Relaxed structures: amorphous SiO2/HfO2 with an oxide layer of 75% Eu and 25% P

Each slab has the added oxide between SiO2 below and HfO2 above. Learned potentials melted, quenched and relaxed it. DFT then relaxed only its middle, for up to 12 steps.

A slab (Eu6Hf24O110P2Si24), relaxed in r2SCAN:
166
Lattice="10.5 0 0 0 10.5 0 0 0 30" pbc="T T F"
O 8.393 4.509 5.409
O 8.244 7.063 5.399
O 7.973 9.884 5.483
O 0.347 5.81 5.62
O 7.394 2.097 5.751
O 5.726 4.216 5.884
O 3.001 4.612 5.913
Si 9.213 5.822 5.935
O 9.852 1.128 6.087
Si 7.237 3.66 6.187
Si 8.273 8.459 6.24
Si 8.248 0.815 6.259
O 0.649 3.451 6.33
Si 1.443 4.853 6.423
O 4.195 2.248 6.52
Si 4.308 3.884 6.607
O 9.821 8.393 6.677
Si 0.405 1.994 6.967
O 1.873 1.411 7.218
O 1.326 9.439 7.487
Si 3.43 1.327 7.607
O 9.158 5.789 7.562
O 7.431 8.527 7.655
O 3.8 10.243 7.712
O 7.784 0.582 7.813
O 7.485 3.846 7.8
O 1.698 5.361 7.954
Si 0.031 8.687 8.08
O 4.382 4.26 8.211
O 3.086 7.684 8.274
Si 2.68 9.255 8.335
O 10.147 2.132 8.363
Si 8.338 4.94 8.658
Si 7.905 9.722 8.694
Si 1.965 6.646 8.893
O 0.535 7.417 8.95
O 9.495 9.501 9.024
O 3.798 1.893 9.08
Si 3.488 3.434 9.423
O 1.819 3.464 9.415
Si 0.203 3.148 9.566
O 9.566 4.314 9.552
O 7.35 5.758 9.634
O 2.285 9.655 9.864
O 7.175 9.963 10.087
O 2.376 6.191 10.386
O 3.998 3.613 10.94
O 0.191 2.648 11.117
Si 7.231 6.376 11.112
O 6.565 7.799 11.139
Si 1.503 9.603 11.269
O 0.248 0.087 11.369
O 0.907 8.078 11.577
Si 7.143 9.287 11.586
Si 1.86 6.728 11.839
O 8.734 6.186 11.886
Si 10.178 1.415 12.095
O 8.549 1.456 12.11
O 6.234 2.907 12.143
Si 4.601 2.956 12.335
O 6.536 5.456 12.309
O 8.555 9.048 12.303
O 2.567 9.862 12.441
O 0.953 5.679 12.628
O 6.136 10.021 12.568
O 3.082 7.308 12.733
O 4.229 1.499 12.884
Si 7.518 2.359 12.983
Si 7.987 5.237 13.026
O 8.422 3.731 13.294
Eu 1.489 3.653 13.35
O 3.827 3.927 13.439
O 0.378 1.76 13.482
Eu 9.809 7.924 13.564
Si 2.799 8.699 13.564
Hf 5.357 0.373 14.186
O 7.001 1.667 14.336
O 8.31 6.173 14.348
O 1.398 8.564 14.382
O 4.059 9.192 14.441
O 0.808 4.301 15.362
O 6.698 4.671 15.443
Eu 4.423 4.455 15.531
O 4.12 6.494 15.475
O 9.307 8.814 15.593
O 4.5 1.4 15.73
O 6.244 9.682 15.748
P 7.603 5.894 15.784
O 6.818 7.122 16.093
Hf 4.832 8.138 16.161
O 2.616 3.196 16.536
Eu 0.911 9.383 16.485
P 1.129 3.678 16.714
O 8.671 5.414 16.709
Hf 7.963 9.749 16.842
O 3.009 8.69 16.929
O 0.158 2.587 17.137
Eu 7.605 3.28 17.24
O 9.838 0.098 17.484
Hf 4.026 1.882 17.502
O 5.255 3.504 17.591
O 7.268 1.065 17.723
O 1.185 4.698 17.864
O 4.912 7.652 18.105
O 2.255 1.103 18.259
O 0.824 8.041 18.256
O 7.54 8.695 18.428
Hf 2.761 7.606 18.66
O 7.087 4.812 18.839
O 3.527 5.527 18.829
Hf 10.409 1.297 18.991
O 4.773 0.817 19.064
O 8.867 2.742 19.216
Eu 9.407 7.836 19.481
Hf 5.178 4.515 19.559
O 3.513 3.106 19.705
Hf 1.934 4.555 19.71
O 9.891 5.655 19.652
Hf 7.144 0.961 19.757
O 8.985 0.19 19.92
Hf 5.467 8.273 19.876
O 3.524 8.969 19.873
Hf 3.033 1.013 20.087
O 1.167 0.026 20.17
Hf 8.524 4.467 20.192
O 6.32 2.826 20.323
O 1.146 2.701 20.367
O 5.702 6.369 20.391
O 1.865 6.503 20.364
O 6.403 9.825 20.711
O 8.043 7.135 21.387
O 10.356 8.196 21.561
O 9.752 4.068 21.808
O 4.66 4.573 21.913
O 7.29 1.192 22.022
O 7.188 4.638 22.032
O 4.727 8.043 22.037
Hf 0.585 10.103 21.987
O 4.677 1.194 22.073
O 9.997 1.296 22.05
Hf 1.236 6.662 22.238
O 1.905 4.666 22.256
Hf 6.167 2.92 22.409
Hf 6.273 6.453 22.439
Hf 0.835 2.864 22.515
O 1.977 1.007 22.58
O 1.999 8.611 22.786
Hf 6.074 10.133 22.751
Hf 8.848 7.875 23.11
O 6.873 8.401 23.24
Hf 8.759 4.566 23.434
O 10.152 6.299 23.446
O 9.587 9.774 23.549
Hf 8.627 1.253 23.587
Hf 3.453 4.669 23.558
Hf 3.553 1.389 23.719
Hf 3.693 8.015 23.695
O 4.8 2.99 23.949
O 7.521 3.005 23.917
O 7.722 6.24 23.936
O 4.878 6.281 23.958
O 2.424 6.424 24
O 9.996 2.923 24.068
O 2.322 2.999 24.121
O 4.254 9.97 24.144
O 7.011 0.31 24.326

A slab (Eu6Hf24O110P2Si24), relaxed in r2SCAN:
166
Lattice="10.5 0 0 0 10.5 0 0 0 30" pbc="T T F"
O 4.413 2.258 5.471
O 3.94 5.146 5.521
O 2.058 3.404 5.66
O 4.41 7.723 5.776
O 2.868 0.084 5.932
O 1.858 6.798 5.931
O 5.436 10.142 5.863
Si 3.628 3.621 6.005
O 9.622 7.086 5.98
O 7.02 7.79 6.137
Si 4.308 0.776 6.22
O 0.536 1.276 6.169
Si 3.434 6.524 6.258
O 0.703 9.109 6.35
Si 5.616 8.594 6.427
O 10.113 3.799 6.501
Si 0.883 2.815 6.589
O 7.891 5.193 6.61
Si 0.564 7.515 6.607
Si 8.194 6.815 6.731
Si 1.424 10.497 6.669
O 8.135 2.381 7.322
Si 8.693 3.921 7.274
O 3.928 3.719 7.594
O 4.317 1.161 7.812
O 3.536 6.479 7.867
O 5.439 8.671 8.043
O 1.507 2.741 8.106
O 0.491 7.145 8.204
O 1.609 0.13 8.291
O 6.822 0.281 8.34
O 8.406 7.182 8.311
Si 4.563 2.6 8.549
Si 7.302 1.797 8.606
O 6.127 2.892 8.647
O 8.848 4.271 8.835
Si 1.221 1.483 9.093
Si 9.74 7.282 9.25
Si 6.03 9.64 9.194
O 10.13 1.454 9.289
Si 3.947 6.481 9.415
O 5.482 5.93 9.667
O 4.012 2.739 10.02
O 7.824 1.762 10.146
O 4.779 10.223 10.077
O 3.841 7.884 10.212
O 9.839 8.621 10.21
O 6.999 8.805 10.162
O 2.978 5.499 10.262
Si 8.951 4.58 10.396
O 9.676 6.05 10.379
O 1.883 1.506 10.562
Si 9.351 1.753 10.665
O 7.438 4.594 11.002
O 9.67 3.299 11.149
Si 6.136 5.528 11.096
Si 4.075 9.186 11.151
Si 3.15 2.246 11.298
O 9.63 0.478 11.623
Si 6.82 8.398 11.721
Si 9.67 9.338 11.684
Si 3.22 5.077 11.811
O 6.709 6.812 11.905
O 2.598 3.61 12.008
O 4.938 4.863 12.024
O 5.402 9.02 12.184
O 2.927 9.436 12.208
O 4.058 1.465 12.329
O 8.183 8.954 12.387
O 2.781 6.128 12.904
O 0.07 8.783 12.875
Eu 2.017 7.963 13.758
Eu 4.718 0.171 13.946
Eu 5.141 3.958 14.366
O 6.539 8.891 14.562
O 5.815 1.901 14.767
O 3.13 3.155 14.791
Eu 8.957 8.614 14.763
O 3.931 8.575 14.969
O 5.511 6.344 15.094
O 0.443 7.611 15.319
Si 5.406 7.972 15.268
O 9.659 0.178 15.389
O 3.312 0.761 15.627
O 8.357 6.529 15.802
P 2.956 2.203 15.964
O 6.465 4.128 16.185
O 0.656 4.873 16.261
O 1.568 2.228 16.59
P 9.155 0.788 16.667
O 9.039 2.324 16.661
Hf 6.676 5.953 16.809
Hf 10.159 6.469 16.771
Eu 6.356 2.03 16.941
O 5.775 8.059 16.9
O 7.747 0.189 17.012
O 3.965 2.734 17.048
O 9.258 8.48 17.245
Hf 0.316 3.465 17.572
O 9.986 0.505 17.929
O 9.339 4.901 18.019
O 5.48 0.189 18.298
O 5.124 5.508 18.253
Hf 7.263 8.831 18.32
Eu 3.864 9.121 18.412
O 2.021 4.547 18.552
O 7.472 6.785 18.557
O 0.703 7.2 18.601
O 1.832 10.061 18.587
Hf 0.01 9.129 18.704
Hf 3.987 3.879 18.801
O 5.733 2.839 19.01
O 0.556 2.341 19.37
O 8.694 9.444 19.535
O 3.387 7.339 19.593
O 5.798 8.417 19.631
O 8.476 2.915 19.664
O 3.429 2.323 19.946
Hf 8.715 4.839 19.875
Hf 1.871 6.032 19.904
Hf 1.879 1.049 20.031
Hf 5.26 1.192 20.042
Hf 5.391 6.519 20.01
Hf 8.961 1.066 20.079
O 7.097 0.512 20.549
O 3.721 5.069 20.519
O 3.679 10.372 20.48
O 0.079 5.198 20.569
O 6.909 5.225 20.603
O 0.174 10.42 20.558
O 1.849 1.19 22.173
O 5.351 1.188 22.171
O 8.851 1.188 22.171
O 1.849 6.441 22.181
O 5.349 6.439 22.176
O 8.854 6.438 22.179
O 1.852 3.915 22.373
O 5.351 3.914 22.372
O 8.854 3.913 22.371
O 1.852 9.163 22.37
O 5.353 9.162 22.368
O 8.856 9.161 22.371
Hf 0.102 5.029 22.665
Hf 3.601 5.029 22.664
Hf 7.103 5.026 22.662
Hf 0.103 10.277 22.658
Hf 3.602 10.277 22.656
Hf 7.105 10.276 22.655
Hf 1.851 2.441 23.759
Hf 5.351 2.439 23.757
Hf 8.852 2.439 23.757
Hf 1.852 7.693 23.763
Hf 5.353 7.692 23.76
Hf 8.854 7.691 23.762
O 0.099 1.145 24.13
O 3.604 1.146 24.127
O 7.102 1.147 24.125
O 0.1 6.396 24.139
O 3.607 6.398 24.136
O 7.1 6.398 24.131
O 0.102 3.586 24.187
O 3.601 3.587 24.187
O 7.102 3.587 24.185
O 0.104 8.838 24.186
O 3.601 8.839 24.183
O 7.104 8.839 24.183

A slab (Eu6Hf24O110P2Si24), relaxed in r2SCAN:
166
Lattice="10.5 0 0 0 10.5 0 0 0 30" pbc="T T F"
O 0.461 9.756 5.433
O 0.655 1.933 5.538
O 9.621 7.134 5.628
O 3.019 0.403 5.865
O 9.746 4.379 5.932
Si 1.363 0.512 6.042
Si 9.87 8.713 6.126
O 8.379 9.39 6.116
Si 10.28 2.947 6.523
O 5.738 10.232 6.545
Si 9.252 5.818 6.576
Si 4.124 10.233 6.923
O 7.651 5.815 6.981
O 3.642 8.702 6.984
O 8.962 2.128 7.061
O 4.944 6.432 7.059
Si 7.14 9.61 7.173
O 2.16 6.698 7.522
O 0.056 8.493 7.579
O 1.25 0.537 7.658
Si 3.674 7.267 7.694
O 0.745 3.134 7.838
Si 6.43 6.566 7.774
O 6.796 8.162 7.837
O 10.139 5.967 7.932
Si 0.728 7.141 8.174
O 7.773 0.113 8.287
O 4.055 0.388 8.416
Si 8.644 1.46 8.513
Si 0.999 1.764 8.695
O 10.049 1.275 9.283
O 6.143 5.999 9.295
O 3.961 7.389 9.289
O 7.784 2.367 9.545
O 0.782 7.359 9.809
Si 4.576 0.459 9.938
O 1.959 2.141 9.906
O 5.493 9.602 10.093
O 5.341 1.862 10.185
Si 4.91 8.136 10.462
Si 6.712 2.567 10.736
Si 5.972 5.595 10.84
O 3.31 0.297 10.934
O 6.75 4.191 10.961
Si 2.158 1.379 11.344
O 6.043 7.215 11.251
Si 0.801 7.105 11.4
O 3.812 8.413 11.578
O 0.73 0.767 11.845
O 4.649 5.235 11.794
O 2.127 6.12 11.758
O 9.993 6.592 12.142
O 6.913 1.885 12.18
Si 2.879 7.465 12.429
O 1.456 8.288 12.411
O 2.8 2.244 12.525
Si 10.472 1.18 13.285
Si 4.888 5.73 13.332
O 8.877 0.938 13.46
O 0.191 2.749 13.473
O 6.445 5.628 13.626
O 3.875 6.993 13.608
Si 7.465 1.692 13.705
Eu 1.864 3.989 13.67
Si 9.861 6.459 13.815
O 8.933 5.135 13.877
O 0.751 0.212 14.348
O 7.364 3.159 14.425
O 4.187 4.718 14.445
Eu 2.877 0.705 14.541
O 0.784 5.952 14.517
O 9.295 7.779 14.509
O 6.55 0.625 14.559
Si 7.547 4.784 14.595
O 2.72 2.695 15.188
O 4.439 9.686 15.277
Si 5.79 10.457 15.846
P 4.335 5.151 15.972
O 7.423 5.507 16.02
O 4.918 6.548 16.011
Eu 0.519 9.248 16.12
O 2.272 7.723 16.38
Eu 8.018 7.701 16.499
O 5.242 4.135 16.62
O 2.952 5.027 16.601
Hf 0.942 5.991 16.731
O 2.449 0.381 16.845
O 6.298 9.214 16.804
O 5.465 1.107 16.934
O 10.311 4.297 16.886
Hf 4.072 8.22 16.915
O 9.055 9.765 16.915
O 10.1 7.271 16.974
O 9.713 1.878 17.244
Eu 3.469 2.541 17.232
O 7.969 3.599 17.59
P 9.473 3.292 17.693
Hf 6.593 4.904 18.275
O 0.802 9.33 18.407
O 7.329 6.735 18.526
O 4.173 9.405 18.49
Hf 9.523 0.121 18.613
O 4.138 6.875 18.607
O 1.267 6.09 18.692
O 2.12 3.367 18.768
Hf 5.82 0.265 18.933
Hf 2.353 0.013 19.026
O 7.682 1.032 18.995
O 4.092 1.323 19.072
O 4.682 4.131 19.139
O 0.715 1.142 19.2
O 9.759 3.461 19.231
Hf 2.917 5.278 19.402
O 8.998 9.066 19.799
O 7.175 4.253 19.993
O 6.101 9.189 20.123
Eu 0.631 7.799 20.157
Hf 0.89 2.725 20.402
Hf 7.688 7.641 20.397
Hf 4.314 8.031 20.362
Hf 7.832 2.497 20.452
Hf 4.062 2.726 20.545
O 2.589 9.168 20.454
O 5.945 1.627 20.787
O 2.482 1.434 20.916
O 2.728 6.639 20.873
O 9.343 6.639 20.923
O 5.886 6.752 20.944
O 9.554 1.635 20.987
O 2.549 4.042 21.005
O 0.744 7.889 22.55
O 0.741 2.637 22.556
O 4.239 2.638 22.553
O 7.74 2.639 22.554
O 4.242 7.888 22.551
O 7.744 7.89 22.55
O 0.741 0.11 22.75
O 4.241 0.111 22.746
O 7.743 0.113 22.748
O 4.242 5.362 22.749
O 7.739 5.361 22.748
O 0.738 5.361 22.75
Hf 2.49 1.225 23.038
Hf 5.992 1.226 23.035
Hf 9.492 1.226 23.039
Hf 2.49 6.475 23.034
Hf 5.991 6.477 23.035
Hf 9.489 6.475 23.036
Hf 0.739 3.889 24.14
Hf 4.24 3.889 24.138
Hf 7.738 3.889 24.138
Hf 0.741 9.137 24.137
Hf 4.241 9.139 24.136
Hf 7.742 9.14 24.136
O 2.491 2.593 24.511
O 5.99 2.593 24.508
O 9.492 2.594 24.511
O 2.49 7.843 24.505
O 5.993 7.845 24.506
O 9.491 7.844 24.507
O 2.49 5.035 24.561
O 5.99 5.035 24.563
O 9.487 5.035 24.564
O 2.491 10.284 24.563
O 5.99 10.285 24.56
O 9.49 10.286 24.565

A slab (Eu6Hf24O110P2Si24), relaxed in r2SCAN:
166
Lattice="10.5 0 0 0 10.5 0 0 0 30" pbc="T T F"
O 3.448 8.718 5.472
O 0.634 7.739 5.627
O 6.03 9.548 5.602
O 8.596 8.468 5.96
O 4.009 0.845 6.068
O 7.993 0.663 6.233
Si 2.166 7.961 6.198
Si 4.506 9.771 6.183
O 9.42 3.087 6.352
O 9.349 5.873 6.444
O 2.666 6.396 6.424
Si 7.485 9.611 6.375
O 3.148 3.468 6.536
Si 9.773 7.464 6.516
O 10.472 0.589 6.618
Si 9.185 1.55 6.912
Si 3.411 1.947 7.131
Si 2.521 4.906 7.132
Si 9.834 4.478 7.157
O 0.948 4.583 7.306
O 1.863 9.152 7.312
Si 1.078 0.036 7.674
O 2.069 1.305 7.789
O 4.611 9.432 7.781
O 7.209 9.273 7.938
O 10.144 7.732 8.093
O 4.399 2.02 8.428
O 8.902 1.745 8.512
O 3.348 5.159 8.489
O 9.188 4.302 8.646
Si 5.838 8.989 8.736
O 0.243 10.16 9.014
O 5.655 7.423 9.124
Si 10.246 8.671 9.438
Si 9.077 2.971 9.58
Si 4.731 1.003 9.675
O 5.725 10.228 9.773
Si 3.121 5.137 10.09
O 8.911 8.913 10.328
O 3.324 0.575 10.39
O 10.459 2.78 10.423
O 1.599 5.528 10.431
O 0.848 7.951 10.394
O 7.845 3.133 10.634
O 5.457 2.017 10.693
Si 5.535 7.027 10.743
O 3.334 3.686 10.805
O 4.305 5.99 10.773
O 6.961 6.512 11.336
Si 0.703 6.601 11.274
O 9.623 6.211 11.386
O 9.368 0.77 11.5
Si 4.555 2.99 11.591
O 5.04 8.274 11.63
Si 10.457 1.898 11.804
Si 8.96 9.714 11.785
Si 2.93 0.695 11.952
O 1.427 1.214 12.123
Si 7.234 3.353 12.132
O 5.681 3.949 12.2
Si 8.257 6.105 12.233
O 7.496 9.734 12.447
O 3.771 1.988 12.637
O 10.094 9.078 12.712
O 8.069 4.592 12.751
O 1.311 6.563 12.753
O 3.292 9.877 12.766
O 10.274 2.828 13.095
Si 4.393 8.698 13.059
O 7.275 2.127 13.179
O 8.377 6.939 13.674
O 3.606 7.441 13.67
Hf 6.871 0.316 14.009
Eu 1.899 3.181 14.006
Si 2.23 6.678 14.091
O 5.482 9.209 14.114
O 2.78 5.19 14.498
O 8.541 0.276 14.919
Eu 10.132 9.052 14.869
Eu 8.814 2.842 15.194
P 8.056 6.47 15.17
O 1.337 7.391 15.218
O 3.107 1.935 15.41
O 8.513 5.08 15.398
O 6.583 6.77 15.42
O 0.553 2.764 15.631
O 5.908 3.397 15.567
O 5.871 0.528 15.844
O 0.984 10.337 15.847
Eu 4.792 5.345 15.881
O 8.863 7.457 16.055
Hf 4.848 2.119 16.533
O 3.994 7.331 16.585
Eu 5.561 8.806 16.582
Hf 1.579 1.411 16.652
O 3.642 3.871 17.125
O 8.79 2.746 17.317
Eu 1.948 7.351 17.491
O 3.306 0.431 17.556
O 7.123 8.344 18.098
O 0.056 8.649 18.101
O 0.315 5.963 18.295
Hf 8.948 7.439 18.268
O 0.786 1.815 18.501
O 5.248 2.359 18.529
O 5.72 5.387 18.465
O 4.815 9.468 18.792
P 3.46 10.176 18.906
Hf 4.14 4.308 18.984
Hf 9.241 2.445 19.107
O 2.857 5.951 19.107
O 2.339 9.129 19.081
O 7.965 0.988 19.445
O 8.469 6.064 19.499
O 8.785 8.736 19.94
O 3.247 0.709 20.016
O 7.804 3.542 19.987
Hf 1.155 5.387 19.999
Hf 6.407 2.025 20.149
O 2.606 3.686 20.143
Hf 6.729 9.033 20.074
Hf 0.291 9.065 20.053
Hf 6.803 5.417 20.157
Hf 1.674 1.988 20.306
O 0.127 3.563 20.516
O 5.943 7.3 20.644
O 0.265 0.445 20.706
O 5.373 3.854 20.696
O 0.483 7.199 20.704
O 5.787 0.201 20.767
O 1.524 2.026 22.33
O 6.774 2.016 22.331
O 1.527 5.514 22.325
O 6.776 5.518 22.328
O 1.526 9.017 22.329
O 6.777 9.012 22.33
O 4.249 2.015 22.524
O 9.497 2.02 22.521
O 4.251 5.515 22.521
O 9.5 5.518 22.518
O 4.251 9.014 22.521
O 9.502 9.02 22.523
Hf 0.115 0.271 22.814
Hf 5.366 0.265 22.814
Hf 0.118 3.769 22.811
Hf 5.366 3.767 22.813
Hf 0.118 7.266 22.809
Hf 5.369 7.265 22.814
Hf 2.781 2.017 23.912
Hf 8.031 2.017 23.914
Hf 2.782 5.514 23.909
Hf 8.034 5.516 23.911
Hf 2.782 9.014 23.911
Hf 8.032 9.015 23.913
O 1.488 0.272 24.283
O 3.928 0.263 24.337
O 6.738 0.266 24.284
O 9.179 0.268 24.339
O 1.489 3.772 24.287
O 3.931 3.765 24.337
O 6.741 3.769 24.284
O 9.182 3.767 24.337
O 1.49 7.266 24.281
O 3.931 7.264 24.337
O 6.741 7.267 24.287
O 9.182 7.266 24.334

A slab (Eu6Hf24O110P2Si24), relaxed in r2SCAN:
166
Lattice="10.5 0 0 0 10.5 0 0 0 30" pbc="T T F"
O 0.962 0.732 5.537
O 6.463 9.793 5.483
O 8.982 10.395 5.544
O 8.366 7.775 5.721
O 3.79 0.089 5.765
O 9.45 2.54 5.785
O 7.145 3.904 5.864
Si 9.97 1.032 6.144
O 9.337 5.275 6.094
Si 7.912 9.303 6.062
O 4.889 5.607 6.167
O 4.597 8.189 6.212
Si 5.062 9.721 6.321
Si 2.286 0.317 6.401
O 4.737 3.018 6.407
Si 8.681 3.822 6.432
Si 5.747 4.28 6.599
Si 9.066 6.73 6.776
Si 4.341 6.861 7.072
O 0.046 7.358 7.106
O 1.889 9.407 7.113
O 2.49 1.681 7.274
O 2.732 6.909 7.418
Si 3.699 2.698 7.597
Si 1.471 7.931 7.67
O 7.829 9.237 7.696
O 9.979 0.842 7.76
O 5.452 10.163 7.861
O 8.011 6.479 8.036
O 8.748 3.639 8.052
O 3.157 4.156 8.137
O 6.177 4.528 8.15
O 5.326 6.929 8.382
O 4.516 2.015 8.816
O 0.675 4.201 8.776
Si 6.609 5.971 8.757
Si 6.807 9.943 8.751
O 7.72 0.715 9.213
Si 9.35 0.749 9.238
Si 9.742 3.674 9.314
O 1.167 8.098 9.252
Si 2.151 4.221 9.371
O 9.875 2.143 9.978
O 9.908 9.94 9.974
O 2.449 2.811 10.102
O 6.276 9.142 10.104
O 7.041 5.994 10.322
Si 0.001 8.444 10.32
Si 4.317 2.429 10.398
O 2.427 5.409 10.425
O 9.314 7.338 10.353
O 9.275 4.64 10.494
O 6.023 1.898 10.972
O 4.537 3.946 11.015
Si 8.558 6.028 10.999
O 3.614 1.295 11.348
Si 3.334 4.853 11.695
Si 5.919 9.241 11.69
O 0.669 8.533 11.759
Eu 1.338 1.941 11.971
O 6.995 10.386 12.2
P 6.647 1.443 12.3
O 3.961 6.195 12.347
O 4.478 9.721 12.264
O 8.649 6.011 12.595
O 6.051 7.85 12.57
O 2.433 3.944 12.658
Si 4.037 0.702 12.806
O 7.871 2.123 12.795
O 10.48 0.306 12.89
Si 0.382 9.243 13.205
O 5.433 1.45 13.311
Si 4.829 7.002 13.401
O 2.803 1.148 13.683
O 0.288 2.779 13.692
O 1.826 9.112 13.883
O 9.655 8.597 13.991
Eu 9.89 4.77 14.328
O 5.838 5.987 14.264
Eu 7.839 7.499 14.299
O 4.065 7.934 14.425
Hf 9.454 1.363 14.473
Eu 2.39 3.118 14.99
O 3.902 4.738 15.048
Si 2.68 8.551 15.149
O 7.751 0.966 15.43
P 5.295 5.059 15.485
O 9.141 3.077 15.601
O 6.144 3.796 15.582
O 1.102 4.764 15.649
O 8.434 5.801 15.57
O 1.829 7.341 15.767
O 10.42 0.373 15.865
O 3.005 9.684 16.203
O 7.612 8.101 16.34
Hf 7.547 2.754 16.658
O 5.389 5.904 16.726
O 2.555 2.263 16.948
Eu 8.608 9.988 17.055
Hf 1.53 6.009 17.156
Eu 1.627 0.352 17.441
Hf 8.238 6.464 17.503
O 10.203 6.163 17.723
O 7.59 1.318 18.003
O 7.766 4.296 18.105
O 2.931 4.78 18.077
O 4.509 1.299 18.43
O 2.852 7.338 18.378
O 8.747 8.163 18.572
O 9.93 0.505 18.728
Hf 4.515 6.057 18.733
Hf 3.342 2.881 18.805
O 6.418 6.844 18.976
O 5.223 4.293 19.304
O 1.713 1.878 19.387
O 1.424 9.573 19.711
Hf 8.157 0.898 19.936
O 6.665 9.908 19.939
Hf 7.09 4.313 20.037
Hf 5.113 0.797 20.181
Hf 7.658 8.018 20.156
Hf 2.688 8.149 20.195
O 6.706 2.306 20.3
Hf 0.541 0.741 20.414
O 8.306 6.014 20.517
O 3.87 6.431 20.583
O 3.99 9.558 20.621
O 9.465 2.227 20.683
O 3.947 2.367 20.697
O 9.129 9.684 20.75
O 2.46 0.8 22.282
O 7.713 0.805 22.267
O 2.461 4.289 22.288
O 7.713 4.301 22.268
O 2.463 7.787 22.281
O 7.715 7.799 22.265
O 4.984 0.801 22.465
O 10.238 0.801 22.477
O 4.986 4.299 22.471
O 10.239 4.3 22.48
O 4.987 7.798 22.461
O 10.241 7.802 22.472
Hf 3.866 2.549 22.767
Hf 9.123 2.552 22.759
Hf 3.869 6.048 22.766
Hf 9.124 6.052 22.755
Hf 3.87 9.548 22.759
Hf 9.125 9.551 22.756
Hf 6.457 7.801 23.847
Hf 1.206 0.797 23.868
Hf 6.454 0.802 23.85
Hf 1.204 4.296 23.872
Hf 6.458 4.302 23.852
Hf 1.206 7.797 23.866
O 2.497 2.542 24.245
O 7.744 2.555 24.224
O 2.496 6.046 24.241
O 7.745 6.055 24.219
O 2.497 9.543 24.229
O 7.745 9.552 24.217
O 0.054 2.549 24.296
O 5.305 2.551 24.287
O 0.053 6.052 24.293
O 5.306 6.055 24.287
O 0.055 9.549 24.294
O 5.306 9.551 24.28
